Relaxed structures from a DFT study of interstitial H near the interface of SiO2 on the polar faces of 4H-SiC

They can include metastable forms and reference structures, such as a clean host or a free molecule. Learned potentials proposed many of the starting structures, and made any amorphous part.

A periodic cell (C91H9O63Si120, charge -1), relaxed in r2SCAN:
283
Lattice="11.0972 0 0 -0.4268 11.089 0 -0.8096 0.6209 25.9901" pbc="T T T"
C 4.064 4.633 0.493
C 4.934 1.632 0.636
C 3.174 7.624 0.615
C 7.964 1.039 0.723
C 1.889 2.38 0.747
C 0.976 5.299 0.717
C 6.161 6.861 0.688
C 8.279 9.024 0.691
C 2.321 10.558 0.747
C 10.854 0.107 0.753
C 10.017 3.049 0.773
C 7.037 3.887 0.764
C 9.187 6.064 0.803
C 0.186 8.286 0.79
C 5.307 9.814 0.771
Si 3.628 2.896 1.225
Si 2.758 5.851 1.161
Si 6.599 2.173 1.336
Si 5.742 5.127 1.284
Si 7.857 7.319 1.343
Si 4.881 8.084 1.323
Si 1.899 8.816 1.333
Si 7.037 10.319 1.261
Si 1.463 0.659 1.37
Si 0.609 3.577 1.373
Si 8.741 4.315 1.38
Si -0.221 6.583 1.425
Si 9.986 9.496 1.368
Si 4.037 11.04 1.352
Si 9.637 1.362 1.484
C 3.625 2.897 3.15
C 2.756 5.842 3.112
C 1.474 0.667 3.247
C 6.6 2.149 3.221
C 0.624 3.607 3.249
C 8.741 4.354 3.25
C 5.734 5.11 3.181
C 7.881 7.317 3.222
C 4.883 8.07 3.204
C 1.91 8.803 3.219
C 10.005 9.519 3.247
C 7.04 10.31 3.179
C 4.04 11.034 3.228
C 9.607 1.385 3.317
C -0.216 6.57 3.276
Si 3.19 1.177 3.849
Si 5.315 3.385 3.833
Si 2.346 4.125 3.812
Si 7.444 5.593 3.846
Si 4.454 6.34 3.815
Si 1.502 7.071 3.843
Si 6.597 8.569 3.829
Si 6.176 0.427 3.852
Si 0.215 1.894 3.912
Si 8.304 2.631 3.881
Si 10.451 4.843 3.883
Si 9.588 7.803 3.881
Si 3.612 9.305 3.857
Si 0.624 10.024 3.873
Si 8.732 10.749 3.891
C 6.177 0.416 5.741
C 3.191 1.172 5.747
C 5.32 3.38 5.729
C 2.35 4.125 5.72
C 7.449 5.595 5.733
C 4.461 6.343 5.715
C 1.501 7.073 5.735
C 6.597 8.565 5.724
C 3.614 9.303 5.747
C 0.208 1.897 5.782
C 8.305 2.631 5.757
C 10.451 4.85 5.758
C 9.592 7.807 5.759
C 0.628 10.029 5.763
C 8.731 10.754 5.768
Si 1.489 0.668 6.399
Si 9.586 1.395 6.382
Si 6.594 2.137 6.371
Si 3.619 2.893 6.379
Si 0.647 3.628 6.376
Si 8.736 4.361 6.367
Si 5.737 5.111 6.354
Si 2.77 5.844 6.377
Si -0.208 6.579 6.369
Si 7.873 7.328 6.359
Si 4.891 8.066 6.369
Si 1.915 8.798 6.386
Si 10.018 9.531 6.398
Si 7.022 10.277 6.393
Si 4.044 11.025 6.387
C 9.585 1.393 8.249
C 6.593 2.13 8.246
C 0.653 3.63 8.249
C 8.742 4.361 8.237
C 5.735 5.113 8.23
C -0.202 6.586 8.24
C 7.872 7.335 8.228
C 1.488 0.672 8.282
C 3.621 2.89 8.271
C 2.768 5.844 8.269
C 4.895 8.065 8.257
C 1.916 8.799 8.268
C 10.021 9.537 8.277
C 7.022 10.28 8.278
C 4.043 11.022 8.276
Si 10.048 3.108 8.849
Si 7.003 3.863 8.832
Si 9.173 6.119 8.828
Si 7.882 0.918 8.915
Si 4.892 1.657 8.931
Si 1.919 2.403 8.922
Si 4.043 4.612 8.915
Si 1.062 5.349 8.91
Si 6.175 6.832 8.888
Si 3.195 7.569 8.92
Si 0.212 8.305 8.91
Si 8.305 9.048 8.908
Si 5.317 9.784 8.927
Si 2.34 10.523 8.918
Si -0.655 11.268 8.909
C 10.059 3.097 10.706
C 6.999 3.856 10.676
C 9.175 6.127 10.671
C 7.886 0.922 10.82
C 4.892 1.662 10.84
C 1.917 2.412 10.823
C 4.048 4.614 10.817
C 1.061 5.344 10.812
C 6.181 6.83 10.773
C 3.198 7.569 10.815
C 0.213 8.302 10.794
C 8.304 9.049 10.798
C 5.314 9.782 10.823
C 2.335 10.527 10.796
C -0.659 11.278 10.795
Si 8.744 4.363 11.103
Si 1.483 0.675 11.414
Si 6.615 2.172 11.44
Si 5.784 5.098 11.392
Si -0.242 6.569 11.404
Si 7.89 7.304 11.402
Si 10.026 9.544 11.404
Si 9.595 1.426 11.455
Si 3.614 2.904 11.496
Si 0.613 3.624 11.457
Si 2.772 5.849 11.46
Si 4.905 8.048 11.474
Si 1.923 8.808 11.467
Si 7.02 10.278 11.455
Si 4.027 11.012 11.478
C 8.754 4.348 12.825
C 1.483 0.68 13.267
C 5.829 5.075 13.273
C -0.262 6.54 13.294
C 7.915 7.281 13.296
C 1.936 8.816 13.331
C 10.03 9.564 13.266
C 7.018 10.282 13.345
C 4.026 11.036 13.348
C 9.592 1.454 13.432
C 6.637 2.189 13.351
C 0.573 3.626 13.405
C 2.788 5.854 13.358
C 4.939 8 13.366
C 3.59 2.928 13.457
Si 10.211 4.804 13.849
Si 7.648 5.448 13.801
Si 9.618 7.817 13.846
Si 3.179 1.145 13.943
Si 8.362 2.884 13.872
Si 4.556 6.29 13.916
Si 1.453 7.101 13.915
Si 0.653 10.031 13.891
Si 8.734 10.775 13.932
Si 6.156 0.445 13.959
Si 0.237 1.873 13.995
Si 5.363 3.407 13.953
Si 2.256 4.196 14.035
Si 6.637 8.529 13.999
Si 3.762 9.26 14.235
C 8.73 4.409 15.147
H 4.956 9.644 15.118
H 1.238 7.046 15.355
O 9.598 7.953 15.482
O 0.635 10.228 15.54
O 6.089 0.687 15.561
O 2.975 1.002 15.583
O 5.519 3.616 15.591
O 4.751 6.136 15.562
O 7.051 8.511 15.623
O 8.744 10.522 15.567
O 0.451 1.677 15.664
O 2.001 4.444 15.662
O 3.014 8.738 15.69
Si 8.534 9.003 16.128
Si 1.544 0.541 16.216
H 8.71 4.446 16.234
Si 5.162 4.889 16.521
Si 6.206 0.821 17.137
H 10.406 1.771 17.085
Si 2.376 5.05 17.121
O 2.375 6.653 17.244
Si 2.968 8.166 17.18
O 7.44 1.832 17.385
O 3.87 4.506 17.426
O 6.251 5.26 17.66
O 8.811 8.983 17.701
O 4.872 1.508 17.774
O 4.473 8.188 17.784
O 6.022 10.432 17.784
O 1.257 11.481 17.822
O 10.03 1.566 17.954
O 2.005 9.023 18.176
O 1.463 4.448 18.319
Si 8.626 2.184 18.409
O 8.744 3.806 18.554
Si 5.546 9.088 18.567
O 8.955 6.523 18.738
Si 8.384 8.034 18.928
O 6.769 8.101 18.962
Si 1.463 10.322 18.963
Si 4.549 2.23 19.188
Si 5.863 5.059 19.258
O 2.976 2.554 19.365
O 5.45 3.516 19.488
Si 8.696 5.114 19.507
Si 1.849 3.652 19.682
H 4.824 5.977 19.715
O 0.039 10.097 19.689
O 8.196 1.468 19.8
O 4.879 9.576 19.949
O 7.212 5.263 20.138
O 2.513 10.671 20.177
O 4.992 1.165 20.315
O 0.491 2.974 20.256
O 8.995 8.662 20.28
O 9.789 4.902 20.678
Si 4.071 10.761 20.66
Si 10.065 9.735 20.836
O 2.398 4.649 20.875
Si 8.662 1.196 21.311
Si -0.545 3.628 21.331
O 9.255 11.026 21.382
O 9.477 2.523 21.78
O 1.051 6.716 21.751
O -0.252 9.033 22.075
O 7.333 0.949 22.222
Si 1.641 5.261 22.175
O 4.527 10.641 22.217
O 0.393 4.248 22.525
Si 0.188 7.651 22.752
Si 5.611 11.514 23.063
O 9.963 6.803 23.198
O 2.537 5.522 23.5
O 5.201 1.554 23.829
O 1.139 7.93 24.041
O 8.837 4.461 24.092
O 4.108 3.7 24.212
O 9.779 2.033 24.32
O 5.085 5.988 24.301
O 3.937 8.178 24.259
O 6.68 8.245 24.268
O 2.397 10.121 24.327
O 8.708 10.377 24.327
O 6.159 10.65 24.304
O 0.001 11.226 24.325
O 2.609 1.59 24.362
Si 9.595 5.878 24.464
Si 3.682 5.178 24.598
Si 4.066 2.205 24.745
Si 5.324 7.512 24.811
Si 2.444 8.564 24.758
Si 7.316 9.67 24.83
Si 1.5 11.318 24.897
Si 9.637 11.622 24.882
Si 8.803 3.122 25.038
O 7.449 2.142 25.312
O -0.088 5.667 25.275
O 8.551 6.763 25.344
H 0.997 3.012 25.642
H 6.26 4.496 25.659
H -0.643 8.861 25.685
H 4.465 10.447 25.669

A periodic cell (C91H9O63Si120, net moment 1 μB), relaxed in r2SCAN:
283
Lattice="11.0972 0 0 -0.4268 11.089 0 -0.8096 0.6209 25.9901" pbc="T T T"
C 4.064 4.633 0.497
C 4.934 1.632 0.638
C 3.174 7.623 0.618
C 7.963 1.038 0.725
C 1.889 2.379 0.749
C 0.975 5.299 0.718
C 6.161 6.86 0.691
C 8.279 9.024 0.692
C 2.32 10.557 0.748
C 10.853 0.108 0.753
C 10.016 3.048 0.775
C 7.036 3.887 0.767
C 9.186 6.064 0.806
C 0.186 8.286 0.793
C 5.306 9.813 0.773
Si 3.628 2.896 1.225
Si 2.757 5.851 1.161
Si 6.598 2.172 1.337
Si 5.741 5.127 1.285
Si 7.856 7.318 1.343
Si 4.88 8.082 1.323
Si 1.898 8.815 1.333
Si 7.036 10.318 1.26
Si 1.462 0.658 1.369
Si 0.608 3.576 1.373
Si 8.74 4.314 1.38
Si -0.222 6.582 1.425
Si 9.986 9.496 1.367
Si 4.036 11.04 1.352
Si 9.636 1.361 1.484
C 2.754 5.84 3.116
C 1.472 0.665 3.25
C 6.598 2.148 3.225
C 3.623 2.895 3.153
C 5.732 5.109 3.185
C 7.879 7.316 3.225
C 4.882 8.069 3.207
C 1.908 8.802 3.222
C 10.003 9.518 3.249
C 7.037 10.309 3.182
C 4.038 11.033 3.231
C 9.605 1.385 3.32
C 0.622 3.606 3.252
C 8.739 4.353 3.253
C -0.218 6.569 3.279
Si 3.188 1.175 3.847
Si 5.313 3.384 3.833
Si 2.344 4.123 3.812
Si 7.442 5.591 3.846
Si 4.452 6.338 3.815
Si 1.5 7.069 3.842
Si 6.595 8.568 3.828
Si 6.174 0.426 3.851
Si 0.214 1.892 3.911
Si 8.302 2.629 3.88
Si 10.449 4.841 3.882
Si 9.585 7.801 3.88
Si 3.61 9.304 3.856
Si 0.622 10.023 3.871
Si 8.73 10.748 3.889
C 6.174 0.414 5.745
C 5.317 3.378 5.735
C 2.347 4.123 5.725
C 7.446 5.593 5.738
C 4.458 6.341 5.72
C 1.498 7.071 5.739
C 6.594 8.563 5.728
C 3.188 1.17 5.751
C 0.205 1.894 5.786
C 8.301 2.629 5.762
C 10.447 4.847 5.761
C 9.589 7.805 5.762
C 3.612 9.301 5.751
C 0.626 10.027 5.766
C 8.728 10.752 5.771
Si 1.486 0.666 6.397
Si 9.583 1.393 6.38
Si 6.59 2.135 6.371
Si 3.617 2.89 6.379
Si 0.644 3.626 6.374
Si 8.732 4.359 6.366
Si 5.734 5.109 6.354
Si 2.767 5.841 6.375
Si -0.212 6.576 6.365
Si 7.869 7.325 6.357
Si 4.889 8.064 6.365
Si 1.912 8.796 6.383
Si 10.015 9.529 6.393
Si 7.019 10.275 6.389
Si 4.041 11.024 6.383
C 8.736 4.357 8.243
C 5.731 5.111 8.238
C -0.207 6.581 8.242
C 7.867 7.332 8.233
C 1.484 0.669 8.287
C 9.582 1.391 8.253
C 6.587 2.127 8.255
C 3.618 2.885 8.279
C 0.649 3.627 8.253
C 2.764 5.841 8.274
C 4.891 8.063 8.261
C 1.912 8.796 8.274
C 10.016 9.535 8.278
C 7.019 10.279 8.282
C 4.04 11.02 8.281
Si 10.044 3.106 8.848
Si 6.998 3.859 8.834
Si 9.168 6.114 8.825
Si 7.879 0.917 8.913
Si 4.887 1.651 8.935
Si 1.915 2.401 8.921
Si 4.039 4.608 8.914
Si 1.058 5.346 8.907
Si 6.17 6.831 8.886
Si 3.193 7.565 8.913
Si 0.203 8.301 8.9
Si 8.301 9.046 8.902
Si 5.314 9.783 8.92
Si 2.336 10.522 8.913
Si -0.659 11.266 8.906
C 10.055 3.095 10.71
C 6.991 3.851 10.685
C 9.168 6.121 10.674
C 7.883 0.922 10.824
C 1.913 2.409 10.828
C 4.043 4.609 10.823
C 1.057 5.342 10.817
C 6.173 6.829 10.784
C 3.196 7.567 10.82
C 0.199 8.296 10.79
C 8.3 9.046 10.799
C 5.313 9.782 10.827
C 2.332 10.524 10.802
C -0.663 11.275 10.798
C 4.885 1.651 10.864
Si 8.738 4.356 11.105
Si 1.477 0.675 11.412
Si 6.611 2.167 11.446
Si 5.777 5.093 11.393
Si -0.251 6.562 11.399
Si 7.888 7.3 11.394
Si 1.903 8.8 11.426
Si 10.019 9.543 11.399
Si 7.024 10.279 11.446
Si 9.592 1.426 11.454
Si 3.606 2.901 11.5
Si 0.608 3.622 11.457
Si 2.768 5.843 11.456
Si 4.904 8.056 11.463
Si 4.026 10.998 11.479
C 8.745 4.342 12.83
C 1.481 0.678 13.27
C 5.821 5.079 13.276
C -0.276 6.534 13.3
C 7.909 7.273 13.292
C 1.891 8.799 13.3
C 10.022 9.56 13.268
C 7.023 10.282 13.341
C 9.589 1.453 13.434
C 6.627 2.184 13.371
C 0.569 3.625 13.411
C 2.786 5.855 13.363
C 4.924 8.036 13.404
C 4.024 10.989 13.401
C 3.587 2.921 13.466
Si 7.643 5.44 13.806
Si 8.361 2.881 13.884
Si 10.202 4.795 13.857
Si 4.554 6.289 13.93
Si 1.429 7.074 13.903
Si 9.608 7.815 13.852
Si 0.626 10.043 13.892
Si 8.736 10.778 13.935
Si 6.174 0.445 13.962
Si 3.166 1.148 13.967
Si 0.23 1.874 13.998
Si 5.354 3.412 13.965
Si 2.249 4.193 14.046
Si 6.665 8.525 13.979
Si 3.58 9.216 14.064
C 8.725 4.407 15.155
H 5.137 9.598 15.274
H 1.262 7.124 15.351
O 9.578 7.951 15.487
O 0.659 10.218 15.54
O 6.071 0.56 15.58
O 2.964 1.017 15.601
O 5.515 3.621 15.6
O 4.778 6.155 15.565
O 7.035 8.529 15.614
O 8.743 10.523 15.569
O 0.438 1.667 15.662
O 1.993 4.47 15.665
O 3.201 8.89 15.662
Si 8.526 9.009 16.141
Si 1.533 0.545 16.228
H 8.704 4.447 16.241
Si 5.178 4.904 16.53
H 10.406 1.775 17.099
Si 2.389 5.104 17.112
O 2.423 6.72 17.143
Si 3.033 8.223 17.143
Si 6.221 0.804 17.156
O 7.453 1.826 17.345
O 3.874 4.546 17.42
O 6.267 5.274 17.662
O 8.791 8.978 17.71
O 4.883 1.497 17.765
O 4.522 8.205 17.765
O 6.059 10.431 17.824
O 1.233 11.498 17.83
O 10.024 1.551 17.96
O 2.054 9.079 18.107
O 1.483 4.545 18.33
Si 8.62 2.18 18.403
O 8.74 3.801 18.54
Si 5.569 9.091 18.606
O 8.955 6.51 18.719
Si 8.391 8.017 18.942
O 6.776 8.092 19.003
Si 1.467 10.329 18.956
Si 4.547 2.235 19.174
O 2.978 2.591 19.312
Si 5.876 5.059 19.262
O 5.466 3.511 19.458
Si 8.704 5.105 19.502
Si 1.864 3.694 19.67
H 4.832 5.971 19.718
O 0.048 10.046 19.665
O 8.17 1.466 19.787
O 4.858 9.575 19.959
O 7.223 5.257 20.141
O 0.506 3.001 20.221
O 2.504 10.672 20.176
O 4.969 1.172 20.307
O 9.016 8.63 20.288
O 9.798 4.899 20.667
Si 4.059 10.77 20.672
Si 10.078 9.718 20.832
O 2.42 4.659 20.879
Si 8.664 1.188 21.294
Si -0.53 3.625 21.316
O 9.258 11.017 21.34
O 9.497 2.509 21.748
O 1.052 6.714 21.752
O -0.24 9.037 22.079
O 7.341 0.942 22.214
Si 1.648 5.263 22.178
O 4.525 10.656 22.221
O 0.406 4.238 22.512
Si 0.191 7.648 22.757
Si 5.619 11.52 23.068
O 9.964 6.802 23.199
O 2.537 5.526 23.506
O 5.212 1.565 23.829
O 1.14 7.925 24.046
O 8.837 4.46 24.092
O 4.103 3.7 24.213
O 9.772 2.031 24.313
O 5.087 5.987 24.305
O 3.938 8.178 24.261
O 6.68 8.245 24.27
O 2.396 10.118 24.327
O 8.71 10.375 24.325
O 6.161 10.651 24.304
O 0.002 11.23 24.325
O 2.615 1.586 24.36
Si 9.593 5.878 24.465
Si 3.682 5.178 24.602
Si 4.07 2.206 24.745
Si 5.325 7.511 24.813
Si 2.445 8.562 24.76
Si 7.319 9.669 24.83
Si 1.501 11.317 24.896
Si 9.636 11.623 24.88
Si 8.802 3.122 25.038
O 7.449 2.14 25.315
O -0.089 5.666 25.277
O 8.55 6.763 25.347
H 0.997 3.011 25.644
H 6.258 4.496 25.663
H -0.643 8.86 25.687
H 4.464 10.445 25.671

A periodic cell (C91H9O63Si120, charge +1), relaxed in r2SCAN:
283
Lattice="11.0972 0 0 -0.4268 11.089 0 -0.8096 0.6209 25.9901" pbc="T T T"
C 4.067 4.627 0.494
C 4.939 1.625 0.633
C 3.176 7.619 0.617
C 10.856 0.105 0.749
C 7.965 1.035 0.724
C 1.891 2.375 0.747
C 0.976 5.295 0.715
C 6.164 6.856 0.689
C 8.284 9.019 0.693
C 2.323 10.553 0.745
C 10.018 3.044 0.77
C 7.038 3.883 0.767
C 9.188 6.06 0.805
C 0.189 8.282 0.792
C 5.309 9.808 0.772
Si 3.632 2.89 1.22
Si 2.759 5.846 1.156
Si 6.601 2.168 1.336
Si 5.744 5.123 1.283
Si 7.859 7.314 1.342
Si 4.883 8.078 1.321
Si 1.901 8.812 1.33
Si 7.039 10.314 1.257
Si 4.039 11.035 1.348
Si 1.464 0.654 1.365
Si 0.61 3.572 1.368
Si 8.742 4.31 1.378
Si -0.22 6.578 1.423
Si 9.989 9.493 1.365
Si 9.638 1.358 1.48
C 2.756 5.836 3.115
C 1.473 0.661 3.249
C 6.599 2.144 3.226
C 3.625 2.89 3.152
C 5.734 5.104 3.186
C 7.88 7.312 3.227
C 4.883 8.064 3.208
C 1.91 8.798 3.222
C 10.005 9.514 3.249
C 7.039 10.304 3.181
C 4.04 11.028 3.23
C 9.606 1.381 3.318
C 0.623 3.602 3.25
C 8.74 4.349 3.253
C -0.217 6.565 3.279
Si 6.176 0.421 3.848
Si 3.189 1.171 3.843
Si 5.315 3.379 3.83
Si 2.345 4.118 3.807
Si 7.443 5.587 3.844
Si 4.453 6.333 3.811
Si 1.502 7.064 3.838
Si 6.597 8.564 3.825
Si 0.215 1.888 3.907
Si 8.303 2.625 3.878
Si 10.45 4.837 3.88
Si 9.587 7.797 3.877
Si 3.611 9.299 3.852
Si 0.624 10.019 3.868
Si 8.731 10.744 3.885
C 6.175 0.41 5.747
C 5.318 3.373 5.736
C 2.347 4.118 5.725
C 7.447 5.589 5.741
C 4.459 6.335 5.721
C 1.498 7.066 5.739
C 6.595 8.559 5.73
C 3.188 1.165 5.751
C 0.205 1.89 5.786
C 8.302 2.625 5.763
C 10.447 4.843 5.763
C 9.589 7.801 5.764
C 3.612 9.296 5.752
C 0.626 10.022 5.767
C 8.729 10.748 5.772
Si 1.485 0.662 6.391
Si 9.583 1.389 6.377
Si 6.591 2.131 6.367
Si 3.617 2.886 6.374
Si 0.644 3.622 6.37
Si 8.732 4.354 6.364
Si 5.735 5.104 6.351
Si 2.767 5.837 6.37
Si -0.212 6.572 6.362
Si 7.87 7.321 6.355
Si 4.889 8.059 6.36
Si 1.911 8.79 6.378
Si 10.014 9.525 6.39
Si 7.02 10.271 6.385
Si 4.042 11.019 6.378
C 8.735 4.352 8.249
C 5.732 5.105 8.242
C -0.209 6.577 8.245
C 7.867 7.328 8.239
C 1.483 0.665 8.287
C 9.581 1.387 8.257
C 6.587 2.122 8.258
C 3.618 2.881 8.28
C 0.648 3.623 8.255
C 2.763 5.836 8.275
C 4.891 8.057 8.262
C 1.91 8.791 8.275
C 10.014 9.53 8.282
C 7.02 10.275 8.286
C 4.04 11.015 8.283
Si 10.043 3.102 8.847
Si 6.998 3.853 8.834
Si 9.166 6.109 8.826
Si 7.88 0.913 8.91
Si 4.888 1.648 8.926
Si 1.914 2.396 8.914
Si 4.038 4.604 8.909
Si 1.057 5.342 8.904
Si 6.169 6.825 8.883
Si 3.193 7.56 8.908
Si 0.201 8.296 8.896
Si 8.3 9.042 8.902
Si 5.315 9.777 8.911
Si 2.334 10.516 8.903
Si -0.661 11.261 8.902
C 10.055 3.091 10.715
C 6.989 3.843 10.695
C 9.164 6.115 10.681
C 7.884 0.918 10.836
C 1.911 2.404 10.828
C 4.042 4.606 10.824
C 1.055 5.339 10.821
C 6.17 6.823 10.789
C 3.196 7.562 10.822
C 0.195 8.292 10.795
C 8.297 9.043 10.812
C 5.316 9.776 10.826
C 2.329 10.517 10.799
C -0.665 11.269 10.803
C 4.886 1.646 10.867
Si 8.737 4.35 11.109
Si 1.475 0.67 11.398
Si 6.611 2.16 11.445
Si 5.774 5.087 11.391
Si -0.255 6.557 11.399
Si 7.884 7.293 11.394
Si 1.899 8.791 11.414
Si 10.017 9.539 11.402
Si 7.021 10.277 11.443
Si 9.596 1.423 11.456
Si 3.603 2.9 11.486
Si 0.608 3.619 11.453
Si 2.767 5.839 11.453
Si 4.905 8.05 11.46
Si 4.024 10.989 11.45
C 8.74 4.332 12.836
C 1.477 0.668 13.265
C 5.818 5.072 13.28
C -0.284 6.53 13.308
C 7.902 7.266 13.298
C 1.879 8.788 13.296
C 10.017 9.556 13.28
C 6.623 2.17 13.413
C 0.57 3.624 13.414
C 2.786 5.854 13.366
C 4.922 8.044 13.413
C 7.016 10.28 13.37
C 4.018 10.969 13.384
C 9.597 1.45 13.457
C 3.583 2.916 13.461
Si 7.639 5.432 13.812
Si 6.153 0.428 13.896
Si 3.154 1.145 13.908
Si 8.372 2.879 13.903
Si 10.199 4.791 13.861
Si 4.554 6.288 13.933
Si 1.421 7.064 13.904
Si 9.598 7.809 13.861
Si 0.622 10.035 13.891
Si 0.246 1.877 14.001
Si 5.343 3.415 13.972
Si 2.246 4.195 14.047
Si 6.661 8.508 13.983
Si 3.554 9.19 14.027
Si 8.742 10.779 13.952
C 8.725 4.406 15.165
H 1.265 7.148 15.352
O 9.541 7.948 15.494
O 0.698 10.21 15.541
O 3.066 0.95 15.579
O 5.494 3.603 15.612
O 4.795 6.151 15.566
O 6.986 8.565 15.617
O 8.722 10.524 15.587
O 5.731 0.513 15.662
H 4.725 0.587 15.728
O 0.537 1.674 15.66
O 2.001 4.47 15.667
O 3.35 8.959 15.661
Si 8.49 9.004 16.149
Si 1.592 0.525 16.23
H 8.707 4.451 16.251
Si 5.18 4.901 16.538
H 10.487 1.813 17.113
Si 2.397 5.122 17.107
O 2.459 6.74 17.093
Si 3.092 8.234 17.116
O 7.506 1.744 17.244
Si 6.258 0.754 17.28
O 3.875 4.554 17.428
O 6.273 5.26 17.667
O 8.76 8.961 17.715
O 4.557 8.175 17.789
O 6.14 10.363 17.81
O 1.3 11.498 17.826
O 4.927 1.431 17.877
O 10.057 1.535 17.933
O 2.105 9.091 18.07
O 1.487 4.578 18.328
Si 8.646 2.146 18.364
O 8.714 3.763 18.502
Si 5.605 9.046 18.636
O 8.96 6.468 18.673
Si 8.413 7.972 18.943
Si 1.499 10.309 18.951
O 6.796 8.049 19.055
Si 4.539 2.238 19.255
O 2.975 2.604 19.287
Si 5.886 5.054 19.271
O 5.481 3.502 19.467
Si 8.711 5.072 19.472
O 0.07 10.023 19.629
O 8.15 1.417 19.724
Si 1.861 3.708 19.662
H 4.841 5.962 19.73
O 4.897 9.628 19.941
O 7.242 5.239 20.132
O 0.512 2.985 20.19
O 2.518 10.638 20.185
O 9.076 8.563 20.274
O 4.918 1.198 20.415
O 9.81 4.864 20.625
Si 4.059 10.76 20.713
Si -0.991 9.687 20.81
O 2.421 4.65 20.879
Si 8.653 1.148 21.248
Si -0.528 3.594 21.293
O 9.25 10.979 21.274
O 9.489 2.471 21.687
O 1.046 6.693 21.752
O -0.209 9.034 22.065
O 7.335 0.902 22.169
Si 1.641 5.243 22.183
O 4.54 10.598 22.245
O 0.398 4.207 22.492
Si 0.198 7.64 22.758
Si 5.628 11.501 23.07
O 9.963 6.805 23.196
O 2.528 5.497 23.509
O 5.212 1.556 23.801
O 1.148 7.914 24.043
O 8.839 4.458 24.084
O 4.125 3.695 24.212
O 9.758 2.024 24.296
O 5.083 5.987 24.298
O 3.941 8.179 24.259
O 6.679 8.248 24.265
O 2.392 10.114 24.322
O 8.723 10.363 24.32
O 6.185 10.664 24.316
O 0.005 11.24 24.317
O 2.625 1.583 24.355
Si 9.59 5.878 24.463
Si 3.687 5.169 24.601
Si 4.081 2.198 24.737
Si 5.326 7.51 24.811
Si 2.448 8.559 24.759
Si 7.331 9.661 24.832
Si 1.504 11.317 24.892
Si 9.638 11.621 24.874
Si 8.799 3.119 25.032
O 7.443 2.141 25.314
O -0.092 5.665 25.273
O 8.545 6.76 25.345
H 1 3.007 25.641
H 6.26 4.492 25.662
H -0.641 8.857 25.686
H 4.465 10.438 25.669
